Relaxed structures: amorphous Si40Y32Al28 oxynitride with 13% N

A learned potential made each cell by melting and quenching, and DFT then relaxed it at 0 K.

A cell of the glass, with its volume free (Al11N8O54Si15Y13), relaxed in r2SCAN+rVV10:
101
Lattice="10.7576 0 0 0 10.7576 0 0 0 10.7576" pbc="T T T"
O 8.176 5.887 0.113
Al 10.398 9.138 0.085
Si 1.867 0.798 0.161
Al 10.183 2.922 0.408
O 3.141 4.975 0.363
O 8.531 9.066 0.365
O 10.628 4.685 0.509
O 6.928 2.341 0.642
O 2.885 7.685 0.625
Al 4.686 4.188 0.763
O 4.14 2.603 1.163
O 4.435 9.944 1.478
O 9.379 1.994 1.721
Y 6.921 6.715 1.784
O 10.368 9.777 1.787
O 2.208 0.882 1.858
Si 7.73 2.115 1.982
Y 2.083 9.203 2.126
N 5.172 5.278 2.209
Y 3.036 6.155 2.157
Al 8.693 9.136 2.247
Si 3.443 1.922 2.381
O 9.05 7.382 2.417
O 6.916 8.908 2.471
Al 5.784 10.304 2.52
O 0.924 7.077 2.575
O 7.248 0.718 2.716
O 7.683 3.494 2.878
O 4.611 1.147 3.235
Si 10.256 6.677 3.222
Y 10.52 0.823 3.398
O 2.757 2.849 3.459
O 9.664 5.193 3.503
O 3.362 8.179 3.505
Si 5.381 5.176 3.903
Si 8.227 4.555 3.973
O 1.825 5.111 3.982
O 9.114 9.586 3.973
N 7.055 5.808 4.16
N 0.238 2.747 4.318
Si 1.679 3.557 4.447
O 5.299 9.965 4.362
N 1.052 9.809 4.538
O 4.459 6.373 4.577
O 5.266 3.788 4.662
O 10.487 7.397 4.739
Si 4.759 0.736 4.819
Al 4.656 8.226 4.839
Si 10.363 9.054 4.921
Y 2.064 6.999 4.961
O 9.228 1.014 5.414
O 8.349 3.775 5.392
Y 7.454 10.253 5.404
O 6.399 8.11 5.503
O 3.375 0.728 5.61
O 6.024 1.295 5.628
Al 9.741 2.713 5.583
Si 7.051 6.618 5.742
O 2.158 3.491 6.018
Al 2.238 10.14 5.968
N 3.328 8.567 6.202
O 8.511 6.679 6.397
O 9.762 9.262 6.414
Y 6.218 3.433 6.566
O 6.091 5.77 6.742
N 2.576 6.035 7.082
Si 2.785 4.368 7.249
O 9.971 2.781 7.32
N 1.459 0.106 7.499
O 4.236 3.605 7.453
Y 9.894 0.515 7.56
Si 3.189 7.549 7.556
O 7.6 10.676 7.553
Y 9.659 7.594 7.896
Y 3.225 1.574 7.971
O 4.802 10.694 8.044
O 7.536 4.238 8.323
Al 9.254 3.92 8.409
Si 6.302 0.334 8.466
O 1.848 8.058 8.48
O 2.007 3.93 8.614
O 6.391 1.94 8.672
O 4.361 7.424 8.682
O 7.743 7.949 8.813
Al 1.259 9.683 8.842
O 10.005 5.481 8.888
Y 6.267 6.126 8.917
O 10.21 9.547 9.056
Y 1.886 5.862 9.715
Al 7.062 3.141 9.831
O 8.986 2.962 9.878
O 6.501 10.188 9.861
O 3.192 0.922 10.014
Si 7.28 8.778 10.125
O 5.794 4.403 10.193
Y 4.133 9.208 10.285
Si 9.738 5.852 10.54
O 10.557 7.285 10.501
O 0.745 1.918 10.694
O 6.107 7.809 10.736
N 1.454 9.918 10.655

A cell of the glass, with its volume free (Al10N8O53Si16Y12), relaxed in r2SCAN+rVV10:
99
Lattice="10.8001 0 0 0 10.8001 0 0 0 10.8001" pbc="T T T"
O 9.652 0.88 0.067
Y 7.432 1.292 0.18
O 6.717 7.335 0.275
O 9.049 3.756 0.353
Al 1.809 10.055 0.818
O 5.05 5.557 1.138
N 9.36 6.786 1.055
Y 4.063 3.373 1.188
Si 1.087 5.031 1.397
Si 9.15 5.129 1.368
O 5.908 10.668 1.447
O 1.915 3.647 1.452
N 3.475 9.582 1.53
Si 10.053 0.452 1.591
Al 6.584 6.232 1.724
O 0.295 9.99 1.773
O 1.763 6.357 1.939
Si 4.415 0.044 2.145
O 3.84 1.5 2.119
O 6.946 2.154 2.083
O 10.604 1.804 2.239
N 7.703 4.895 2.243
O 10.497 4.703 2.327
Y 3.551 7.306 2.287
O 8.712 10.636 2.269
Y 9.544 8.406 2.627
Si 7.051 3.513 2.941
O 6.022 7.3 2.994
O 5.467 3.906 3.185
Y 7.115 0.363 3.694
O 4.92 10.478 3.742
Y 10.168 3.144 3.881
O 3.808 5.743 4.103
O 7.683 9.004 4.055
O 7.875 2.892 4.22
O 10.559 7.738 4.282
O 3.363 8.445 4.349
O 3.531 3.005 4.43
Si 6.904 7.618 4.388
O 2.591 0.345 4.533
Si 4.501 4.283 4.455
O 7.96 6.455 4.724
Si 3.707 9.99 4.754
O 1.085 2.528 4.9
Si 2.55 1.9 5.1
Al 4.098 7.076 5.248
O 5.752 7.677 5.54
O 5.384 4.462 5.74
O 6.678 0.918 5.839
O 9.69 4.158 5.851
Si 0.012 7.804 5.85
O 9.653 1.249 6.057
Al 8.746 5.675 6.103
O 1.507 7.134 6.058
O 10.714 9.391 6.304
O 4.247 9.999 6.279
Y 7.942 2.705 6.531
O 2.774 1.852 6.686
O 9.815 6.907 6.8
Al 5.631 0.083 6.914
N 3.948 6.65 6.994
Si 10.17 10.778 6.963
Y 0.602 2.899 7.105
O 7.443 4.963 7.074
O 2.115 4.735 7.286
Al 5.662 5.28 7.287
Si 2.272 6.386 7.295
O 6.355 9.344 7.628
Al 4.881 8.118 7.741
O 0.562 0.599 7.851
O 8.853 10.362 7.869
O 5.048 1.117 8.206
O 4.876 3.77 8.15
Y 2.649 0.542 8.556
Al 3.089 3.962 8.569
Si 7.71 9.533 8.58
O 10.02 3.286 8.68
N 1.733 6.985 8.743
N 5.786 6.579 8.813
Si 5.656 2.493 8.908
N 7.326 2.612 8.871
N 3.759 9.148 8.912
O 2.017 2.685 8.995
O 8.246 8.046 9.002
Al 8.57 3.861 9.428
O 8.354 5.623 9.509
Si 7.293 6.825 9.592
Si 2.599 8.092 9.625
Y 10.496 6.904 9.831
O 7.083 10.198 9.899
O 3.51 4.702 10.068
Al 4.612 5.993 10.261
O 5.239 2.327 10.464
O 1.376 8.715 10.523
O 1.841 0.69 10.64
Y 0.463 2.555 10.61
O 0.515 5.071 10.675
Y 5.244 9.185 10.741
O 3.684 7.401 10.762

A cell of the glass, with its volume free (Al12N8O54Si15Y12), relaxed in r2SCAN+rVV10:
101
Lattice="10.9145 0 0 0 10.9145 0 0 0 10.9145" pbc="T T T"
Si 4.588 0.805 0.172
O 5.806 1.777 0.68
Y 5.761 9.017 0.681
Y 0.217 10.652 0.653
Si 6.886 5.89 0.8
O 0.539 3.272 0.925
O 3.533 5.719 1.082
O 1.723 8.796 1.066
Y 1.144 5.395 1.194
Y 8.033 0.623 1.306
O 4.038 10.726 1.327
O 6.191 4.608 1.433
Al 6.023 2.982 1.912
O 7.449 6.948 1.906
O 1.431 0.73 2.253
O 9.763 10.777 2.292
Al 1.093 2.465 2.436
O 10.452 6.259 2.431
O 6.419 10.203 2.453
Si 3.547 6.399 2.561
O 4.555 7.653 2.652
Y 2.748 9.771 2.831
O 7.389 2.218 2.857
O 2.435 3.545 2.901
Al 8.8 6.524 2.932
O 2.003 6.711 2.932
N 5.059 2.746 3.449
Al 0.359 7.472 3.597
O 10.783 2.627 3.663
O 4.146 5.332 3.726
O 0.881 9.167 3.729
Si 3.749 3.681 3.843
O 9.356 7.966 3.796
O 7.797 5.554 4.021
Si 6.091 10.074 3.989
Y 10.714 0.224 4.245
Si 6.455 2.091 4.23
Y 5.919 6.754 4.398
O 4.573 9.57 4.42
O 7.039 8.852 4.568
O 6.313 0.54 4.778
Si 8.618 8.673 5.072
O 0.292 6.632 5.198
O 2.025 1.013 5.268
Al 10.43 3.198 5.297
O 3.471 3.353 5.445
N 7.122 2.853 5.545
Al 7.673 4.571 5.469
O 2.792 8.065 5.497
O 9.306 9.998 5.534
O 10.027 1.639 5.941
Si 4.107 8.889 5.951
Si 2.186 2.457 6.059
O 1.042 3.564 6.059
N 9.414 4.562 6.159
O 6.234 5.393 6.18
Al 1.717 6.928 6.212
O 8.479 7.481 6.184
O 5.31 7.842 6.295
Al 9.874 6.44 6.526
Al 2.388 0.115 6.875
N 3.901 10.091 7.047
O 2.523 5.665 7.074
Si 6.962 2.38 7.174
O 0.792 10.382 7.206
O 0.408 7.383 7.506
O 7.705 1.002 7.642
N 2.586 1.842 7.6
Y 4.195 4.194 7.555
O 5.428 2.211 7.661
Y 9.941 0.943 7.885
Si 9.136 4.206 7.884
Y 6.573 6.788 7.869
O 7.601 3.64 8.023
Y 5.818 10.722 8.038
Al 0.279 9.038 8.183
N 9.093 5.88 8.289
O 7.138 8.819 8.498
Y 1.021 5.213 8.612
N 10.29 3.324 8.723
O 9.655 9.735 8.767
O 4.797 5.778 8.853
Si 2.386 2.169 9.251
O 2.5 3.813 9.297
Si 8.346 9.116 9.614
O 1.311 9.166 9.575
O 1.021 1.445 9.811
Si 9.257 6.174 9.952
O 5.204 10.675 10.024
O 2.133 6.63 10.147
O 9.083 7.745 10.175
O 3.505 1.711 10.323
Al 10.644 2.609 10.382
Al 4.126 6.441 10.373
O 3.865 8.261 10.447
O 10.691 5.67 10.461
Si 2.238 8.263 10.528
O 9.599 1.288 10.797
O 8.101 5.362 10.768
O 5.868 6.818 10.866
N 7.707 9.866 10.905

A cell of the glass, with its volume free (Al10N8O53Si16Y12), relaxed in r2SCAN+rVV10:
99
Lattice="10.7934 0 0 0 10.7934 0 0 0 10.7934" pbc="T T T"
Y 6.753 2.886 0.03
Al 1.469 4.18 0.047
N 9.261 5.646 0.091
O 0.178 2.967 0.163
N 3.021 3.227 0.339
Si 3.41 8.035 0.499
O 2.023 8.965 0.496
Y 3.224 0.358 0.62
O 9.53 0.889 0.671
O 4.593 9.199 0.739
O 10.053 9.152 0.904
O 6.745 4.953 1.166
O 1.231 0.687 1.29
Si 0.105 1.819 1.277
O 7.439 9.867 1.546
Si 9.001 10.233 1.55
Al 10.37 5.59 1.582
N 5.065 2.221 1.661
Al 0.757 8.656 1.703
O 1.279 4.821 1.784
O 7.689 2.158 1.949
Si 3.741 3.225 1.858
O 3.29 7.223 1.875
O 0.318 7.045 2.329
O 3.962 4.717 2.47
Al 2.563 5.817 2.534
Si 6.277 2.103 2.773
O 10.562 2.355 2.773
O 9.352 4.876 2.793
Y 5.606 9.675 2.87
O 3.656 10.77 2.89
O 2.749 2.515 3.001
O 9.566 10.674 3.031
O 0.946 9.073 3.4
Y 5.97 5.441 3.529
O 6.473 0.774 3.726
O 6.139 7.699 3.754
Si 3.037 1.085 3.915
Y 8.737 1.849 3.898
O 6.491 3.238 3.952
Al 0.288 10.513 4.123
O 2.151 6.317 4.227
Al 0.668 7.397 4.179
Si 9.186 5.111 4.352
N 1.537 0.918 4.629
Y 1.024 3.089 4.55
O 7.779 5.642 4.867
O 10.229 6.261 4.879
O 4.004 1.594 5.083
O 9.545 3.653 5.092
O 4.422 5.407 5.102
O 8.016 9.08 5.064
Si 6.556 8.299 5.232
O 5.44 9.499 5.364
O 10.258 10.757 5.644
Si 3.013 5.867 5.673
Y 5.916 1.949 5.773
O 0.734 8.181 5.783
O 8.04 1.215 6.129
O 1.983 4.616 6.121
Al 8.679 10.319 6.192
Y 8.881 7.262 6.545
O 6.721 7.388 6.516
O 2.891 9.764 6.478
O 0.49 2.552 6.798
Si 1.943 8.418 6.834
N 2.967 7.072 6.9
Al 4.603 9.74 6.885
O 6.68 3.622 6.994
Y 1.241 0.506 7.14
O 5.289 0.514 7.437
Y 8.796 3.087 7.431
Al 1.105 4.007 7.536
O 8.932 9.228 7.514
O 4.936 5.528 8.095
O 1.238 9.086 8.144
Si 5.964 4.344 8.308
O 10.334 4.532 8.256
Al 4.222 7.078 8.318
O 4.984 8.721 8.265
O 9.843 6.953 8.533
Si 4.851 1.194 8.849
O 10.512 0.515 8.914
N 4.993 2.962 8.95
O 2.154 3.808 8.892
N 3.151 1.176 9.132
O 8.317 2.041 9.329
N 7.261 4.629 9.347
Y 10.219 8.957 9.278
Si 3.324 2.865 9.506
Si 10.215 5.688 9.487
Si 9.186 0.787 9.774
O 8.374 10.196 9.878
O 3.64 7.186 9.978
O 5.673 0.594 10.103
Y 6.406 9.187 10.057
O 0.907 5.722 10.152
O 7.038 7.229 10.444
Si 7.523 5.703 10.692

A cell of the glass, with its volume free (Al11N8O54Si15Y13), relaxed in r2SCAN+rVV10:
101
Lattice="10.9255 0 0 0 10.9255 0 0 0 10.9255" pbc="T T T"
Al 4.041 0.364 0.01
O 9.364 4.983 0.014
Si 3.804 3.185 0.073
Y 10.007 7.177 0.186
Si 7.78 5.274 0.283
O 5.613 10.578 0.343
N 3.417 6.618 0.447
N 8.3 0.591 0.514
Y 5.035 8.274 0.546
O 7.789 6.912 0.575
O 2.625 10.381 0.582
O 4.53 1.852 0.731
Y 0.105 3.599 0.694
Al 6.51 1.263 0.848
O 0.923 5.784 1.072
O 4.371 4.199 1.204
O 7.377 4.653 1.728
Si 4.125 5.705 1.657
O 10.723 10.611 1.672
Si 9.376 0.645 1.766
O 5.422 6.555 2.049
Al 1.537 10.737 1.969
O 9.851 2.22 2.156
O 6.682 8.836 2.233
O 9.942 7.334 2.392
O 6.746 1.805 2.609
O 1.927 1.214 2.843
Y 7.577 6.874 2.84
O 4.192 9.331 2.922
Al 7 3.522 3.007
O 1.602 9.223 3.022
O 0.036 4.218 3.113
O 3.25 5.427 3.095
O 8.788 0.081 3.217
Y 0.856 6.168 3.201
Si 5.746 9.245 3.486
Si 9.898 3.089 3.639
Y 10.219 9.225 3.714
O 5.584 4.077 3.887
Al 7.375 0.783 4.047
Si 2.916 9.296 4.012
N 8.403 3.617 4.176
Si 4.13 4.628 4.278
O 6.114 10.553 4.281
O 5.758 7.915 4.5
O 8.466 8.104 4.517
O 10.65 2.112 4.738
O 3.15 7.869 4.795
Y 2.047 1.559 4.915
O 0.372 7.385 4.889
O 3.214 3.54 5.03
O 2.856 10.493 5.032
O 4.441 5.75 5.434
Si 4.566 7.378 5.491
O 10.3 10.253 5.589
Al 9.782 0.997 5.848
N 7.886 1.161 5.815
Si 8.271 7.938 6.108
Y 7.489 3.417 6.34
O 7.579 6.521 6.436
Si 0.252 7.254 6.47
O 9.738 7.84 6.9
O 7.69 9.228 6.875
O 3.149 1.564 7.008
O 0.314 5.709 7.001
N 4.675 7.816 7.104
Al 7.162 10.916 7.117
O 10.699 1.171 7.337
Y 3.862 3.804 7.281
O 1.302 8.151 7.324
O 5.914 4.539 7.538
O 5.503 2.173 7.745
N 5.396 10.539 7.706
O 2.843 5.918 7.785
Al 2.938 7.696 7.825
Si 4.398 0.956 7.901
Y 10.253 9.89 7.938
O 1.664 3.674 7.974
Si 1.398 5.228 8.112
Y 6.469 6.49 8.258
O 8.042 3.054 8.354
Si 4.97 9.028 8.377
O 8.242 0.265 8.608
Y 1.181 1.693 8.884
Al 6.288 3.417 9.068
N 3.436 8.84 9.179
O 3.571 0.856 9.334
O 0.887 10.491 9.279
N 6.072 8.325 9.474
O 4.435 3.625 9.567
O 1.077 5.784 9.607
Al 8.537 1.825 9.656
O 9.441 8.67 9.684
O 6.812 5.016 9.952
O 10.268 2.263 10.084
Al 1.996 9.464 10.066
Y 7.692 9.729 10.19
O 6.859 2.325 10.386
O 1.2 8.045 10.77
O 2.178 3.011 10.893
Si 1.853 6.546 10.893

A cell of the glass, with its volume free (Al10N8O53Si16Y12), relaxed in r2SCAN+rVV10:
99
Lattice="10.9357 0 0 0 10.9357 0 0 0 10.9357" pbc="T T T"
Si 7.315 3.211 0.039
Si 3.173 6.043 0.131
O 8.407 2.126 0.429
O 3.643 10.726 0.525
N 2.182 4.734 0.559
O 4.685 5.565 0.604
O 9.578 9.628 0.637
N 6.263 9.946 0.641
Al 9.308 0.515 0.734
Si 0.531 4.717 0.685
O 6.804 7.294 0.741
Al 6.595 5.514 0.94
O 2.72 7.437 0.891
Y 0.299 8.084 0.9
O 10.918 1.264 0.988
O 6.231 3.706 1.158
Y 3.781 3.358 1.428
Si 4.847 10.425 1.549
O 10.818 6.035 1.58
N 10.682 3.717 1.834
Y 8.009 8.981 2.071
O 5.335 0.979 2.227
Si 0.476 2.218 2.253
O 8.207 5.285 2.302
Si 9.83 5.048 2.519
Al 3.164 7.968 2.537
O 8.763 0.198 2.552
N 2.087 2.315 2.674
N 4.295 9.372 2.778
O 1.49 8.338 2.92
O 9.885 8.151 2.959
O 4.019 3.936 3.63
O 3.436 6.592 3.587
O 0.198 10.418 3.574
O 10.462 1.9 3.661
Si 0.205 8.804 3.739
Si 9.788 0.396 3.823
Si 5.734 1.41 3.761
O 6.838 8.449 3.765
O 6.593 2.719 3.88
O 5.865 5.789 3.941
Al 3.019 2.509 4.229
O 9.958 5.033 4.152
Si 4.226 5.397 4.277
Y 7.698 4.374 4.444
O 6.538 0.206 4.564
O 4.295 1.297 4.566
Si 6.507 7.177 4.638
Y 4.86 9.755 4.818
O 0.163 8.466 5.327
N 9.288 0.002 5.382
O 7.805 6.555 5.414
Y 0.146 3.296 5.516
O 2.283 3.017 5.699
N 5.43 7.798 5.769
O 8.96 3.243 5.925
Al 7.592 0.186 6.002
N 4.067 5.326 5.992
Y 9.984 6.563 6.162
Al 10.284 9.728 6.323
O 0.667 5.277 6.443
O 6.797 3.993 6.736
Si 4.401 6.865 6.69
O 6.856 9.956 7.097
O 7.445 1.493 7.215
Si 8.034 3.025 7.233
Al 5.305 4.624 7.219
O 9.284 8.566 7.181
O 3.237 7.773 7.277
Y 7.19 7.723 7.497
Y 2.16 4.3 7.571
O 0.419 10.254 7.601
O 0.587 2.875 7.742
O 5.441 6.256 7.889
O 8.792 6.12 8.024
O 4.388 3.541 8.221
O 8.765 3.296 8.623
O 4.738 0.839 8.789
O 2.953 9.8 8.882
Si 1.363 10.203 8.896
Al 3.398 8.051 9.012
Y 6.941 0.145 9.053
Si 4.818 2.398 9.269
Y 9.579 8.993 9.375
O 1.557 0.757 9.528
Y 10.517 2.228 9.483
O 2.885 6.403 9.485
O 7.346 8.77 9.495
Al 9.225 5.537 9.633
O 9.12 0.337 9.69
O 6.372 2.525 9.76
O 4.9 8.188 9.848
Al 3.305 0.477 9.944
O 0.79 9.056 9.883
O 10.669 4.519 10.177
O 3.688 2.305 10.414
O 9.779 7.079 10.375
O 7.768 4.796 10.561
Si 6.211 8.498 10.696
